Relaxed crystal structures

KTb(SO4)2 (P-3m1), relaxed in r2SCAN:
{"group": "P-3m1", "cell": {"a": 5.414, "c": 7.664}, "sites": [["K", "1a", 0, 0, 0], ["Tb", "1b", 0, 0, 0.5], ["S", "2d", "1/3", "2/3", 0.2465], ["O", "2d", "1/3", "2/3", 0.0587], ["O", "6i", 0.1856, 0.8144, 0.3166]]}

KLiS2O7 (C2), relaxed in r2SCAN:
{"group": "C2", "cell": {"a": 7.255, "b": 7.003, "c": 7.179, "beta": 118.26}, "sites": [["K", "2a", 0, 0.519, 0], ["Li", "2b", 0, 0.2873, 0.5], ["S", "4c", 0.0962, 0.9973, 0.2276], ["O", "2a", 0, 0.1154, 0], ["O", "4c", 0.1381, 0.1533, 0.373], ["O", "4c", 0.2847, 0.9058, 0.2483], ["O", "4c", 0.9339, 0.8665, 0.2047]]}

RbLiS2O7 (P1), no spin, relaxed in r2SCAN:
{"group": "P1", "cell": {"a": 5.173, "b": 5.334, "c": 7.023, "alpha": 110.68, "beta": 109.25, "gamma": 91.15}, "sites": [["Rb", "1a", 0, 0, 0], ["Li", "1a", 0.7318, 0.2378, 0.4532], ["S", "1a", 0.3409, 0.2763, 0.7188], ["S", "1a", 0.5701, 0.6033, 0.1799], ["O", "1a", 0.0669, 0.346, 0.7033], ["O", "1a", 0.2886, 0.5985, 0.171], ["O", "1a", 0.4216, 0.2869, 0.5433], ["O", "1a", 0.3967, 1.0431, 0.775], ["O", "1a", 0.5582, 0.5358, 0.9274], ["O", "1a", 0.74, 0.8675, 0.2871], ["O", "1a", 0.7077, 0.395, 0.2417]]}

KLiS2O7 (P1), relaxed in r2SCAN:
{"group": "P1", "cell": {"a": 5.092, "b": 5.347, "c": 6.796, "alpha": 108.29, "beta": 109.96, "gamma": 90.65}, "sites": [["K", "1a", 0, 0, 0], ["Li", "1a", 0.6987, 0.1742, 0.4057], ["S", "1a", 0.3166, 0.189, 0.6754], ["S", "1a", 0.5345, 0.5597, 0.1233], ["O", "1a", 0.0295, 0.2245, 0.6613], ["O", "1a", 0.2498, 0.553, 0.118], ["O", "1a", 0.3686, 0.1932, 0.48], ["O", "1a", 0.4216, 0.9798, 0.7595], ["O", "1a", 0.5139, 0.4659, 0.8617], ["O", "1a", 0.689, 0.8226, 0.2043], ["O", "1a", 0.6943, 0.3736, 0.2146]]}

KBS2O8 (I-4), relaxed in r2SCAN:
{"group": "I-4", "cell": {"a": 4.327, "c": 16.693}, "sites": [["K", "2c", 0, 0.5, 0.25], ["B", "2a", 0, 0, 0], ["S", "4f", 0.5, 0, 0.1002], ["O", "8g", 0.2548, 0.149, 0.0453], ["O", "8g", 0.6475, 0.238, 0.1453]]}

KLiS2O7 (P1), relaxed in r2SCAN:
{"group": "P1", "cell": {"a": 5.327, "b": 5.16, "c": 7.227, "alpha": 90.29, "beta": 105.93, "gamma": 63.07}, "sites": [["K", "1a", 0.999, 0.437, 0.314], ["Li", "1a", 0.2466, 0.3596, 0.7987], ["S", "1a", 0.2432, 0.8742, 0.0582], ["S", "1a", 0.8205, 0.0342, 0.6808], ["O", "1a", -0.0975, -0.0196, -0.0808], ["O", "1a", 0.2176, 0.8186, 0.2458], ["O", "1a", 0.5024, 0.1989, 0.6277], ["O", "1a", 0.295, 0.125, 0.0401], ["O", "1a", 0.4291, 0.6188, -0.0149], ["O", "1a", 0.9648, 0.1954, 0.6401], ["O", "1a", 0.9304, 0.7433, 0.6249]]}

KLiS2O7 (C2), relaxed in r2SCAN:
{"group": "C2", "cell": {"a": 6.95, "b": 8.585, "c": 4.842, "beta": 92.73}, "sites": [["K", "2b", 0, 0.095, 0.5], ["Li", "2b", 0, 0.5362, 0.5], ["S", "4c", 0.202, 0.805, 0.0976], ["O", "2a", 0, -0.1013, 0], ["O", "4c", 0.2935, -0.0784, 0.275], ["O", "4c", 0.1427, 0.668, 0.246], ["O", "4c", 0.2949, 0.7736, 0.8459]]}
